Relaxed structures from a DFT study of these cases:
- bis(ethylcyclopentadienyl)ruthenium adsorbed on a full inhibitor layer of (3-aminopropyl)triethoxysilane (bound by APTES + H* → SiC7H18NO2* + C2H6O; 1.4 per nm²) on amorphous SiO2 with 4.1 OH per nm²
- the reaction [C7H17NO2Si]H* + Ru(EtCp)2 → [C7H17NO2Si]Ru(EtCp)* + EtCpH (Ru(EtCp)2 = bis(ethylcyclopentadienyl)ruthenium) at a full inhibitor layer of (3-aminopropyl)triethoxysilane (bound by APTES + H* → SiC7H18NO2* + C2H6O; 1.4 per nm²) on amorphous SiO2 with 4.1 OH per nm²
- the reaction O-H* + Ru(EtCp)2 → O-Ru(EtCp)* + EtCpH (Ru(EtCp)2 = bis(ethylcyclopentadienyl)ruthenium) at a full inhibitor layer of (3-aminopropyl)triethoxysilane (bound by APTES + H* → SiC7H18NO2* + C2H6O; 1.4 per nm²) on amorphous SiO2 with 4.1 OH per nm²
- bis(ethylcyclopentadienyl)ruthenium adsorbed on a full inhibitor layer of (3-aminopropyl)triethoxysilane (bound by APTES + H* → SiC7H18NO2* + C2H6O; 1.4 per nm²), less one molecule per cell, on amorphous SiO2 with 4.1 OH per nm²
- the reaction O-H* + Ru(EtCp)2 → O-Ru(EtCp)* + EtCpH (Ru(EtCp)2 = bis(ethylcyclopentadienyl)ruthenium) at a full inhibitor layer of (3-aminopropyl)triethoxysilane (bound by APTES + H* → SiC7H18NO2* + C2H6O; 1.4 per nm²), less one molecule per cell, on amorphous SiO2 with 4.1 OH per nm²
- the reaction [C7H17NO2Si]H* + Ru(EtCp)2 → [C7H17NO2Si]Ru(EtCp)* + EtCpH (Ru(EtCp)2 = bis(ethylcyclopentadienyl)ruthenium) at a full inhibitor layer of (3-aminopropyl)triethoxysilane (bound by APTES + H* → SiC7H18NO2* + C2H6O; 1.4 per nm²), less one molecule per cell, on amorphous SiO2 with 4.1 OH per nm²

They can include metastable forms and reference structures, such as a clean host or a free molecule. Learned potentials proposed many of the starting structures, and made any amorphous part.

A slab (C21H47NO62RuSi30), relaxed in r2SCAN+rVV10 with the first 34 atoms held:
162
Lattice="12.0481 0 0 -0.1842 12.0409 0 0 0 30" pbc="T T F"
H 6.495 8.504 6
H 1.397 2.37 6.221
H 5.891 4.253 6.189
H 11.44 11.547 6.235
O 0.269 11.591 6.618
O 0.771 2.226 6.933
O 8.161 3.645 7.092
H 10.633 4.226 7.212
Si 6.606 3.958 7.436
Si 6.571 8.685 7.449
Si 0.771 0.764 7.654
O 7.192 10.182 7.744
H 2.94 4.14 7.884
Si 9.444 3.98 8.027
O 5.941 2.668 8.148
O 7.549 7.546 8.092
O 5.076 8.57 8.086
O 2.237 0.405 8.21
O 6.488 5.182 8.481
O 9.145 0.083 8.704
O 11.695 0.874 8.784
O 9.067 5.368 8.81
O 3.884 10.753 8.875
O 9.703 2.679 8.951
Si 7.654 6.183 8.968
Si 7.948 10.878 9.001
Si 3.326 0.06 9.346
Si 10.2 1.178 9.301
Si 4.285 9.267 9.312
O 8.806 9.659 9.647
O 2.968 8.441 9.835
O 6.863 11.426 10.101
O 5.329 9.28 10.562
O 2.308 11.819 10.685
Si 3.019 4.293 9.325
O 3.027 5.889 9.453
O 4.471 1.162 9.658
Si 5.364 2.512 9.666
O 4.383 3.742 9.992
O 1.803 3.586 10.133
O 7.309 6.443 10.524
Si 2.854 7.018 10.561
O 6.528 2.614 10.801
O 10.331 1.098 10.904
O 1.397 6.791 11.237
Si 9.175 9.467 11.223
O 11.71 3.289 11.507
O 10.648 10.011 11.525
Si 1.276 3.314 11.641
O 4.128 7.027 11.578
O 8.988 7.958 11.74
Si 7.084 11.493 11.705
O 9.021 3.177 11.784
Si 10.439 2.376 11.907
Si 4.967 8.393 11.915
Si 7.587 2.438 12.019
Si 7.657 7.055 11.973
Si 1.982 0.283 12.13
O 7.935 0.86 12.074
O 8.14 10.346 12.111
O 1.922 1.921 12.211
O 0.305 11.791 12.351
O 6.398 7.949 12.52
O 1.675 4.583 12.608
Si 1.147 6.134 12.7
O 5.82 11.305 12.694
Si 11.386 10.607 12.833
O 3.974 9.247 12.861
O 7.97 5.927 13.069
O 11.685 6.163 13.28
O 2.719 11.611 13.262
O 10.752 1.861 13.393
O 0.172 9.348 13.412
O 7.06 2.791 13.509
O 1.934 7.183 13.68
Si 3.341 10.271 13.946
O 10.34 11.284 13.892
H 7.827 10.128 14.222
Si 5.922 11.285 14.347
Si 1.123 8.442 14.367
Si 10.3 0.766 14.489
H 4.477 5.663 14.648
Si 8.412 5.905 14.637
H 2.517 3.743 14.651
O 8.756 1.077 14.839
O 9.694 6.896 14.843
O 7.119 10.322 14.846
O 6.203 0.743 14.888
Si 7.341 1.89 14.86
Si 11.254 6.454 14.854
O 2.26 9.476 14.871
O 4.523 10.728 14.929
O 8.875 4.402 15.056
H 5.093 4.162 15.284
H 9.786 4.383 15.421
O 0.129 7.697 15.409
O 7.176 6.425 15.524
C 4.654 5.123 15.586
C 2.61 3.647 15.734
O 11.396 5.129 15.74
O 11.273 1.02 15.757
H 3.226 2.759 15.928
H 0.199 4.526 15.934
H 4.404 8.124 15.891
H 0.825 2.616 15.979
H 10.304 9.861 16.125
O 7.075 2.664 16.236
H 2.668 5.751 16.193
N 1.25 3.49 16.288
C 3.314 4.873 16.3
H 7.494 3.512 16.431
H 11.095 0.524 16.585
Si 5.996 5.972 16.557
H 5.57 9.142 16.736
H 0.555 11.155 16.761
C 4.814 8.367 16.88
C 10.79 9.868 17.09
H 9.042 1.324 17.237
H 1.299 3.432 17.302
H 7.248 11.087 17.312
H 3.455 4.733 17.378
O 5.457 7.22 17.442
H 8.553 8.343 17.416
H 3.252 9.741 17.404
C -0.051 10.561 17.43
O 6.737 4.972 17.619
H 10.299 6.479 17.623
C 3.715 8.837 17.802
H 2.938 8.077 17.907
H 6.122 1.075 17.988
H 4.956 11.652 18.106
C 9.262 0.944 18.22
H 5.453 3.463 18.203
C 10.342 9.143 18.237
C 9.173 8.212 18.308
H 8.766 6.082 18.405
C 9.622 6.756 18.433
C 7.084 11.316 18.369
C 6.008 0.13 18.521
C 6.047 4.264 18.657
Ru 10.357 11.276 18.706
H 4.122 9.055 18.792
C 0.252 10.268 18.793
H 11.046 2.145 18.853
H 6.951 10.356 18.877
C 8.303 11.996 18.907
C 10.314 1.385 19.083
H 7.734 3.005 19.094
H 5.37 4.955 19.173
H 8.543 8.469 19.165
C 11.282 9.4 19.288
H 1.105 10.634 19.346
H 10.158 6.596 19.372
H 5.807 0.349 19.572
C 7.059 3.685 19.616
H 7.649 4.478 20.078
C 8.886 11.84 20.205
C 10.196 0.673 20.314
H 11.222 9.004 20.292
H 6.554 3.123 20.403
H 8.541 11.153 20.965
H 10.841 0.776 21.173

A slab (C21H47NO62RuSi30), relaxed in r2SCAN+rVV10 with the first 34 atoms held:
162
Lattice="12.0481 0 0 -0.1842 12.0409 0 0 0 30" pbc="T T F"
H 6.495 8.504 6
H 1.397 2.37 6.221
H 5.891 4.253 6.189
H 11.44 11.547 6.235
O 0.269 11.591 6.618
O 0.771 2.226 6.933
O 8.161 3.645 7.092
H 10.633 4.226 7.212
Si 6.606 3.958 7.436
Si 6.571 8.685 7.449
Si 0.771 0.764 7.654
O 7.192 10.182 7.744
H 2.94 4.14 7.884
Si 9.444 3.98 8.027
O 5.941 2.668 8.148
O 7.549 7.546 8.092
O 5.076 8.57 8.086
O 2.237 0.405 8.21
O 6.488 5.182 8.481
O 9.145 0.083 8.704
O 11.695 0.874 8.784
O 9.067 5.368 8.81
O 3.884 10.753 8.875
O 9.703 2.679 8.951
Si 7.654 6.183 8.968
Si 7.948 10.878 9.001
Si 3.326 0.06 9.346
Si 10.2 1.178 9.301
Si 4.285 9.267 9.312
O 8.806 9.659 9.647
O 2.968 8.441 9.835
O 6.863 11.426 10.101
O 5.329 9.28 10.562
O 2.308 11.819 10.685
Si 3.023 4.295 9.325
O 3.038 5.89 9.451
O 4.471 1.161 9.658
Si 5.365 2.51 9.665
O 4.384 3.741 9.993
O 1.805 3.592 10.135
O 7.304 6.445 10.518
Si 2.855 7.018 10.56
O 6.53 2.609 10.798
O 10.335 1.098 10.904
O 1.392 6.788 11.223
Si 9.176 9.472 11.223
O 11.712 3.285 11.507
O 10.646 10.025 11.523
Si 1.277 3.317 11.642
O 4.126 7.028 11.582
O 8.996 7.959 11.73
Si 7.085 11.495 11.708
O 9.023 3.18 11.78
Si 10.44 2.376 11.905
Si 4.971 8.392 11.918
Si 7.592 2.434 12.012
Si 7.664 7.057 11.961
Si 1.992 0.284 12.134
O 7.952 0.858 12.064
O 8.132 10.338 12.112
O 1.93 1.925 12.212
O 0.31 11.801 12.359
O 6.405 7.944 12.516
O 1.661 4.59 12.609
Si 1.134 6.143 12.69
O 5.83 11.334 12.715
Si 11.386 10.617 12.832
O 3.987 9.254 12.864
O 7.998 5.917 13.041
O 11.667 6.181 13.263
O 2.731 11.61 13.264
O 10.74 1.869 13.397
O 0.169 9.358 13.411
O 7.062 2.779 13.502
O 1.922 7.196 13.661
O 10.332 11.291 13.886
Si 3.352 10.267 13.956
H 7.811 10.122 14.216
H 4.459 5.331 14.308
Si 1.123 8.451 14.364
Si 5.924 11.303 14.369
Si 10.289 0.769 14.488
H 2.48 3.492 14.529
Si 8.377 5.967 14.624
O 8.746 1.079 14.845
Si 11.23 6.484 14.833
O 9.671 6.944 14.827
O 6.19 0.759 14.938
Si 7.332 1.897 14.866
O 2.258 9.483 14.872
O 7.14 10.361 14.865
O 4.531 10.726 14.943
O 8.831 4.492 15.149
H 5.136 4.061 15.311
C 4.605 5.019 15.349
O 7.096 6.514 15.414
O 0.118 7.707 15.399
H 9.766 4.479 15.459
C 2.558 3.537 15.615
O 11.355 5.15 15.715
O 11.263 1.018 15.756
H 0.15 4.516 15.843
H 2.594 5.685 15.795
H 0.74 2.575 15.906
H 3.171 2.684 15.932
C 3.238 4.833 16.031
H 10.195 9.886 16.092
O 7.128 2.77 16.203
N 1.19 3.451 16.17
H 7.683 3.567 16.213
Si 5.715 6.21 16.235
O 4.844 7.561 16.472
H 11.088 0.517 16.582
H 0.506 11.09 16.694
H 5.676 9.386 16.916
C 10.704 9.862 17.045
H 3.342 4.829 17.124
H 1.241 3.44 17.185
H 9.103 1.407 17.299
H 3.221 9.507 17.314
H 8.429 8.411 17.39
C 5.156 8.576 17.431
C -0.105 10.505 17.366
H 7.259 11.176 17.37
H 10.095 6.477 17.564
O 6.282 5.63 17.656
H 6.255 1.259 17.991
C 3.876 9.068 18.067
H 4.999 11.903 18.095
H 5.837 8.173 18.191
C 10.255 9.138 18.192
C 9.329 0.997 18.27
H 4.89 3.41 18.262
C 9.053 8.25 18.275
H 8.556 6.139 18.364
C 9.443 6.774 18.386
C 7.097 11.442 18.419
C 6.07 0.33 18.53
H 3.342 8.244 18.546
C 0.218 10.182 18.718
Ru 10.362 11.263 18.692
C 5.528 5.389 18.838
H 4.541 5.864 18.768
H 4.097 9.823 18.825
H 11.183 2.099 18.882
C 8.531 0.025 18.952
H 6.908 10.505 18.952
C 10.42 1.372 19.115
C 5.403 3.903 19.09
H 8.447 8.528 19.143
H 6.392 3.451 19.176
C 11.227 9.346 19.226
H 9.986 6.587 19.315
H 1.095 10.511 19.255
H 5.856 0.576 19.573
H 6.059 5.872 19.667
H 4.849 3.714 20.012
H 11.175 8.938 20.225
C 8.951 11.855 20.233
C 10.302 0.636 20.333
H 8.596 11.165 20.985
H 10.972 0.691 21.177

A slab (C21H47NO62RuSi30), relaxed in r2SCAN+rVV10 with the first 34 atoms held:
162
Lattice="12.0481 0 0 -0.1842 12.0409 0 0 0 30" pbc="T T F"
H 6.495 8.504 6
H 1.397 2.37 6.221
H 5.891 4.253 6.189
H 11.44 11.547 6.235
O 0.269 11.591 6.618
O 0.771 2.226 6.933
O 8.161 3.645 7.092
H 10.633 4.226 7.212
Si 6.606 3.958 7.436
Si 6.571 8.685 7.449
Si 0.771 0.764 7.654
O 7.192 10.182 7.744
H 2.94 4.14 7.884
Si 9.444 3.98 8.027
O 5.941 2.668 8.148
O 7.549 7.546 8.092
O 5.076 8.57 8.086
O 2.237 0.405 8.21
O 6.488 5.182 8.481
O 9.145 0.083 8.704
O 11.695 0.874 8.784
O 9.067 5.368 8.81
O 3.884 10.753 8.875
O 9.703 2.679 8.951
Si 7.654 6.183 8.968
Si 7.948 10.878 9.001
Si 3.326 0.06 9.346
Si 10.2 1.178 9.301
Si 4.285 9.267 9.312
O 8.806 9.659 9.647
O 2.968 8.441 9.835
O 6.863 11.426 10.101
O 5.329 9.28 10.562
O 2.308 11.819 10.685
Si 3.017 4.292 9.326
O 3.015 5.888 9.459
O 4.47 1.163 9.659
Si 5.365 2.513 9.667
O 4.383 3.745 9.99
O 1.804 3.579 10.133
O 7.303 6.449 10.518
Si 2.849 7.02 10.567
O 6.529 2.616 10.802
O 10.334 1.099 10.905
Si 9.178 9.47 11.222
O 1.395 6.796 11.252
O 11.714 3.288 11.516
O 10.652 10.012 11.524
Si 1.281 3.311 11.644
O 4.128 7.027 11.579
O 8.992 7.96 11.734
Si 7.085 11.494 11.705
O 9.024 3.175 11.789
Si 10.443 2.374 11.912
Si 4.97 8.392 11.915
Si 7.588 2.44 12.021
Si 7.66 7.057 11.964
Si 1.986 0.282 12.131
O 7.936 0.861 12.074
O 8.142 10.346 12.11
O 1.927 1.919 12.214
O 0.31 11.789 12.355
O 6.402 7.947 12.519
O 1.688 4.58 12.607
Si 1.155 6.128 12.714
O 5.822 11.307 12.696
Si 11.388 10.605 12.834
O 3.98 9.245 12.865
O 7.989 5.917 13.042
O 11.7 6.135 13.315
O 2.726 11.61 13.261
O 10.755 1.859 13.4
O 0.172 9.345 13.414
O 7.059 2.793 13.511
O 1.941 7.184 13.689
Si 3.346 10.271 13.947
O 10.337 11.285 13.887
H 7.817 10.117 14.21
Si 5.925 11.291 14.349
Si 1.126 8.443 14.371
Si 10.297 0.764 14.492
Si 8.417 5.906 14.612
H 2.487 3.811 14.69
H 4.468 5.619 14.694
O 8.754 1.081 14.839
O 9.693 6.9 14.834
O 7.127 10.332 14.848
O 6.203 0.748 14.893
Si 7.341 1.896 14.865
Si 11.253 6.459 14.879
O 2.263 9.479 14.873
O 4.528 10.729 14.932
O 8.877 4.406 15.042
H 5.111 4.126 15.323
H 9.773 4.392 15.439
O 0.135 7.701 15.418
O 7.16 6.432 15.465
C 4.673 5.085 15.63
O 11.262 1.002 15.77
C 2.599 3.656 15.764
O 11.371 5.158 15.807
H 3.194 2.744 15.898
H 4.361 8.081 15.907
H 0.81 2.642 16.023
H 0.169 4.565 15.998
H 10.09 9.86 15.972
O 7.078 2.668 16.243
N 1.246 3.507 16.339
H 2.726 5.73 16.339
H 7.487 3.522 16.444
C 3.352 4.831 16.374
Si 6.03 5.97 16.547
H 11.082 0.477 16.578
H 5.572 9.116 16.665
H 0.414 10.981 16.664
C 4.82 8.351 16.867
C 10.58 9.781 16.931
H 9.015 1.273 17.268
C 11.828 10.38 17.298
H 7.092 11.141 17.331
H 1.313 3.431 17.35
H 3.528 4.626 17.438
O 5.483 7.215 17.432
H 8.119 8.616 17.4
H 3.29 9.746 17.42
H 9.121 7.194 17.534
O 6.85 5.015 17.595
C 3.77 8.855 17.827
H 3 8.099 17.997
C 8.881 8.143 18.028
C 10.109 8.997 18.027
H 6.117 1.188 18.08
C 9.238 0.854 18.236
H 4.861 11.83 18.194
H 5.589 3.573 18.372
C 6.967 11.352 18.397
C 5.953 0.242 18.598
C 0.079 9.978 18.634
Ru 10.244 11.104 18.635
C 6.245 4.376 18.727
H 4.227 9.107 18.787
H 11.1 1.937 18.852
H 6.782 10.39 18.884
C 8.241 11.936 18.919
C 10.335 1.21 19.08
H 7.921 3.073 19.065
C 11.069 9.133 19.081
H 0.958 10.25 19.197
H 5.638 5.109 19.27
H 7.39 7.292 19.332
C 8.322 7.85 19.414
C 7.332 3.812 19.609
H 5.791 0.45 19.658
H 7.994 4.608 19.952
H 9.022 7.257 20.007
H 8.126 8.776 19.959
H 11.004 8.669 20.053
C 8.847 11.712 20.196
C 10.207 0.476 20.296
H 6.894 3.321 20.48
H 8.475 11.042 20.957
H 10.87 0.53 21.144

A slab (C7H29NO62Si30), relaxed in r2SCAN+rVV10 with the first 34 atoms held:
129
Lattice="12.0481 0 0 -0.1842 12.0409 0 0 0 27.5" pbc="T T F"
H 6.495 8.504 6
H 1.397 2.37 6.221
H 5.891 4.253 6.189
H 11.44 11.547 6.235
O 0.269 11.591 6.618
O 0.771 2.226 6.933
O 8.161 3.645 7.092
H 10.633 4.226 7.212
Si 6.606 3.958 7.436
Si 6.571 8.685 7.449
Si 0.771 0.764 7.654
O 7.192 10.182 7.743
H 2.94 4.14 7.884
Si 9.444 3.98 8.027
O 5.941 2.668 8.148
O 7.549 7.546 8.092
O 5.076 8.57 8.086
O 2.237 0.405 8.21
O 6.488 5.182 8.481
O 9.145 0.083 8.704
O 11.695 0.874 8.784
O 9.067 5.368 8.81
O 3.884 10.753 8.875
O 9.703 2.679 8.951
Si 7.654 6.183 8.968
Si 7.948 10.878 9
Si 3.326 0.06 9.347
Si 10.2 1.178 9.301
Si 4.285 9.267 9.312
O 8.806 9.659 9.647
O 2.968 8.441 9.835
O 6.863 11.426 10.101
O 5.329 9.28 10.562
O 2.308 11.819 10.685
Si 3.015 4.293 9.327
O 3.008 5.887 9.466
O 4.47 1.164 9.659
Si 5.365 2.514 9.67
O 4.381 3.745 9.99
O 1.8 3.581 10.135
O 7.303 6.45 10.519
Si 2.851 7.022 10.572
O 6.522 2.616 10.815
O 10.333 1.097 10.904
Si 9.18 9.467 11.219
O 1.402 6.807 11.27
O 11.712 3.285 11.523
O 10.658 10.008 11.503
Si 1.278 3.313 11.645
O 4.132 7.028 11.58
O 8.994 7.958 11.734
Si 7.087 11.489 11.706
O 9.023 3.171 11.792
Si 10.44 2.37 11.912
Si 4.971 8.395 11.917
Si 7.587 2.435 12.032
Si 7.66 7.058 11.966
Si 1.987 0.287 12.129
O 7.936 0.857 12.074
O 8.151 10.347 12.109
O 1.93 1.923 12.215
O 0.306 11.801 12.343
O 6.403 7.952 12.519
O 1.678 4.582 12.612
Si 1.154 6.131 12.727
O 5.827 11.295 12.698
Si 11.407 10.594 12.806
O 3.971 9.246 12.86
O 7.983 5.918 13.045
O 11.696 6.157 13.32
O 0.221 9.34 13.35
O 2.722 11.614 13.26
O 10.753 1.843 13.399
O 7.082 2.78 13.533
O 1.942 7.167 13.721
Si 3.345 10.275 13.945
O 10.358 11.25 13.881
H 7.819 10.088 14.238
Si 1.133 8.453 14.358
Si 5.93 11.278 14.353
Si 10.295 0.727 14.465
Si 8.416 5.91 14.614
H 2.507 3.794 14.656
H 4.499 5.581 14.666
O 8.763 1.031 14.839
O 9.681 6.918 14.831
O 6.208 0.738 14.891
Si 7.36 1.869 14.882
Si 11.243 6.498 14.879
O 2.261 9.488 14.874
O 7.121 10.317 14.86
O 4.526 10.726 14.929
O 8.893 4.412 15.036
H 5.126 4.089 15.314
O 0.098 7.771 15.405
H 9.779 4.411 15.452
O 7.163 6.426 15.476
C 4.691 5.052 15.608
C 2.605 3.645 15.731
O 11.274 0.959 15.751
O 11.388 5.209 15.819
H 3.188 2.727 15.878
H 4.337 8.032 15.9
H 0.803 2.659 15.969
H 0.179 4.602 15.975
O 7.129 2.628 16.27
N 1.245 3.517 16.293
C 3.362 4.815 16.342
H 2.745 5.719 16.294
H 11.145 0.383 16.506
H 7.506 3.498 16.456
Si 6.031 5.942 16.544
H 5.555 9.065 16.65
C 4.8 8.306 16.858
H 1.301 3.436 17.305
H 3.526 4.616 17.408
O 5.455 7.17 17.431
H 3.292 9.722 17.416
O 6.847 4.98 17.586
C 3.754 8.82 17.817
H 2.975 8.073 17.981
H 5.596 3.516 18.337
C 6.24 4.323 18.704
H 4.213 9.056 18.779
H 7.921 3.031 19.035
H 5.624 5.044 19.253
C 7.328 3.761 19.587
H 7.985 4.558 19.935
H 6.891 3.263 20.455

A slab (C7H29NO62Si30), relaxed in r2SCAN+rVV10 with the first 34 atoms held:
129
Lattice="12.0481 0 0 -0.1842 12.0409 0 0 0 27.5" pbc="T T F"
H 6.495 8.504 6
H 1.397 2.37 6.221
H 5.891 4.253 6.189
H 11.44 11.547 6.235
O 0.269 11.591 6.618
O 0.771 2.226 6.933
O 8.161 3.645 7.092
H 10.633 4.226 7.212
Si 6.606 3.958 7.436
Si 6.571 8.685 7.449
Si 0.771 0.764 7.654
O 7.192 10.182 7.743
H 2.94 4.14 7.884
Si 9.444 3.98 8.027
O 5.941 2.668 8.148
O 7.549 7.546 8.092
O 5.076 8.57 8.086
O 2.237 0.405 8.21
O 6.488 5.182 8.481
O 9.145 0.083 8.704
O 11.695 0.874 8.784
O 9.067 5.368 8.81
O 3.884 10.753 8.875
O 9.703 2.679 8.951
Si 7.654 6.183 8.968
Si 7.948 10.878 9
Si 3.326 0.06 9.347
Si 10.2 1.178 9.301
Si 4.285 9.267 9.312
O 8.806 9.659 9.647
O 2.968 8.441 9.835
O 6.863 11.426 10.101
O 5.329 9.28 10.562
O 2.308 11.819 10.685
Si 3.015 4.293 9.327
O 3.009 5.888 9.465
O 4.47 1.164 9.659
Si 5.366 2.514 9.67
O 4.381 3.745 9.989
O 1.8 3.583 10.137
O 7.303 6.45 10.518
Si 2.851 7.022 10.572
O 6.522 2.617 10.816
O 10.333 1.098 10.904
Si 9.181 9.467 11.218
O 1.403 6.806 11.27
O 11.711 3.286 11.523
O 10.66 10.008 11.499
Si 1.277 3.314 11.647
O 4.133 7.027 11.579
O 8.994 7.959 11.734
Si 7.089 11.489 11.706
O 9.022 3.171 11.794
Si 10.439 2.371 11.913
Si 4.971 8.395 11.917
Si 7.586 2.436 12.034
Si 7.661 7.058 11.966
Si 1.988 0.287 12.13
O 7.935 0.858 12.074
O 8.155 10.349 12.108
O 1.929 1.924 12.215
O 0.308 11.8 12.345
O 6.404 7.951 12.519
O 1.677 4.582 12.615
Si 1.154 6.132 12.727
O 5.829 11.292 12.697
Si 11.406 10.593 12.804
O 3.971 9.245 12.859
O 7.986 5.917 13.042
O 11.695 6.161 13.318
O 0.218 9.338 13.35
O 2.725 11.616 13.26
O 10.754 1.843 13.4
O 7.082 2.779 13.534
O 1.943 7.169 13.721
Si 3.347 10.276 13.944
O 10.354 11.247 13.876
H 7.828 10.094 14.242
Si 1.132 8.453 14.358
Si 5.933 11.275 14.352
Si 10.297 0.724 14.464
H 2.519 3.755 14.649
Si 8.417 5.903 14.612
H 4.513 5.527 14.654
O 8.766 1.034 14.84
O 9.68 6.913 14.835
O 6.211 0.734 14.889
Si 7.361 1.868 14.884
Si 11.243 6.497 14.879
O 2.259 9.49 14.871
O 7.123 10.312 14.86
O 4.529 10.723 14.928
O 8.897 4.406 15.031
H 5.134 4.049 15.338
O 0.097 7.772 15.405
H 9.782 4.407 15.45
O 7.159 6.413 15.47
C 4.696 5.018 15.608
O 11.282 0.946 15.746
C 2.606 3.619 15.728
O 11.395 5.208 15.816
H 0.793 2.646 15.947
H 3.184 2.701 15.891
H 4.337 8.015 15.883
H 0.184 4.594 15.961
O 7.12 2.62 16.274
N 1.239 3.501 16.275
C 3.36 4.794 16.332
H 2.746 5.699 16.269
H 11.2 0.323 16.471
H 7.476 3.497 16.475
Si 6.028 5.926 16.538
H 5.558 9.044 16.634
C 4.798 8.29 16.842
H 1.282 3.419 17.287
H 3.515 4.606 17.402
O 5.445 7.153 17.422
H 3.302 9.72 17.396
O 6.85 4.971 17.586
C 3.753 8.812 17.797
H 2.965 8.073 17.955
H 5.589 3.512 18.329
C 6.24 4.31 18.7
H 4.21 9.041 18.761
H 7.913 3.004 19.015
H 5.633 5.033 19.256
C 7.327 3.732 19.575
H 7.991 4.521 19.927
H 6.889 3.231 20.44

A slab (C21H47NO62RuSi30), relaxed in r2SCAN+rVV10 with the first 34 atoms held:
162
Lattice="12.0481 0 0 -0.1842 12.0409 0 0 0 30" pbc="T T F"
H 6.495 8.504 6
H 1.397 2.37 6.221
H 5.891 4.253 6.189
H 11.44 11.547 6.235
O 0.269 11.591 6.618
O 0.771 2.226 6.933
O 8.161 3.645 7.092
H 10.633 4.226 7.212
Si 6.606 3.958 7.436
Si 6.571 8.685 7.449
Si 0.771 0.764 7.654
O 7.192 10.182 7.744
H 2.94 4.14 7.884
Si 9.444 3.98 8.027
O 5.941 2.668 8.148
O 7.549 7.546 8.092
O 5.076 8.57 8.086
O 2.237 0.405 8.21
O 6.488 5.182 8.481
O 9.145 0.083 8.704
O 11.695 0.874 8.784
O 9.067 5.368 8.81
O 3.884 10.753 8.875
O 9.703 2.679 8.951
Si 7.654 6.183 8.968
Si 7.948 10.878 9.001
Si 3.326 0.06 9.346
Si 10.2 1.178 9.301
Si 4.285 9.267 9.312
O 8.806 9.659 9.647
O 2.968 8.441 9.835
O 6.863 11.426 10.101
O 5.329 9.28 10.562
O 2.308 11.819 10.685
Si 3.01 4.284 9.33
O 3.007 5.879 9.473
O 4.477 1.159 9.662
Si 5.373 2.511 9.673
O 4.376 3.734 9.996
O 1.787 3.577 10.133
O 7.303 6.44 10.522
Si 2.846 7.023 10.568
O 6.542 2.628 10.809
O 10.331 1.075 10.907
Si 9.181 9.463 11.214
O 1.388 6.828 11.25
O 10.669 9.987 11.458
O 11.707 3.229 11.561
Si 1.267 3.305 11.644
O 4.122 7.029 11.585
O 8.991 7.954 11.734
Si 7.086 11.49 11.703
O 9.055 3.137 11.86
Si 4.966 8.394 11.913
O 7.948 0.85 12.048
Si 10.456 2.293 11.984
Si 7.6 2.424 12.033
Si 7.654 7.061 11.963
Si 1.989 0.294 12.128
O 8.133 10.329 12.105
O 1.955 1.934 12.225
O 0.302 11.82 12.313
O 6.398 7.954 12.515
O 1.629 4.602 12.59
Si 1.12 6.153 12.7
O 5.821 11.347 12.704
O 3.977 9.26 12.849
Si 11.413 10.595 12.758
O 7.966 5.938 13.072
O 11.65 6.224 13.271
O 0.288 9.361 13.264
O 2.718 11.62 13.266
O 10.795 1.761 13.466
O 7.06 2.747 13.528
O 1.918 7.162 13.713
O 10.326 11.184 13.805
Si 3.355 10.281 13.939
H 7.757 10.076 14.095
H 2.762 3.739 14.307
Si 1.143 8.481 14.317
H 4.646 5.385 14.444
Si 5.926 11.296 14.356
Si 10.334 0.618 14.563
Si 8.363 6.051 14.645
O 8.754 0.982 14.764
Si 11.197 6.607 14.814
O 9.643 7.055 14.797
O 7.129 10.31 14.791
Si 7.387 1.841 14.869
O 2.283 9.481 14.868
O 4.531 10.727 14.933
O 6.215 0.728 14.98
H 0.764 2.851 15.128
O 8.83 4.593 15.204
C 2.649 3.648 15.384
H 5.24 4.054 15.41
O 0.061 7.862 15.357
H 9.755 4.597 15.537
C 4.731 5.024 15.476
O 7.115 6.641 15.459
H 3.152 2.718 15.681
N 1.204 3.584 15.682
H 0.149 4.713 15.681
H 9.581 9.668 15.7
O 11.353 5.327 15.772
O 11.163 0.639 15.898
H 2.734 5.739 15.886
C 3.324 4.833 16.053
O 7.268 2.706 16.224
H 7.789 3.529 16.186
H 1.103 1.242 16.428
Si 5.867 6.155 16.396
H 1.082 3.285 16.644
H 1.635 10.757 16.609
C 9.553 9.968 16.733
H 8.196 11.758 16.732
H 6.126 9.168 16.779
H 10.908 2.857 16.95
O 5 7.442 16.872
H 3.352 4.679 17.139
H 3.694 9.651 17.222
C 8.799 11.064 17.293
C 1.396 0.829 17.387
C 1.149 11.368 17.354
C 5.537 8.605 17.509
Ru 10.98 11.38 17.643
H 2.394 1.219 17.659
O 6.611 5.412 17.655
H 10.888 8.48 17.705
C 10.235 9.335 17.796
C 10.682 2.899 18.014
H 5.48 3.711 17.977
C 4.387 9.433 18.033
H 9.828 2.237 18.168
H 10.397 3.919 18.278
H 6.209 8.303 18.324
H 4.745 10.383 18.435
C 0.369 1.082 18.479
C 5.952 4.519 18.548
C 0.769 10.895 18.627
C 9.011 11.12 18.685
H 0.634 3.163 18.79
H 3.85 8.899 18.82
C 11.869 2.426 18.856
H 7.737 3.401 18.937
H 0.888 9.89 19.008
C 9.93 10.057 18.996
H 8.123 0.854 19.106
H 5.17 5.057 19.1
C 0.165 11.997 19.322
C 6.974 3.941 19.499
C 8.547 0.01 19.656
H 6.5 10.945 19.802
H 11.574 2.409 19.911
H 10.304 9.825 19.984
H 7.459 4.733 20.071
H 6.497 3.247 20.196
H 9.298 0.42 20.338
H 11.779 11.961 20.312
C 7.267 11.35 20.463
H 7.678 10.52 21.041
H 6.975 0.003 21.156
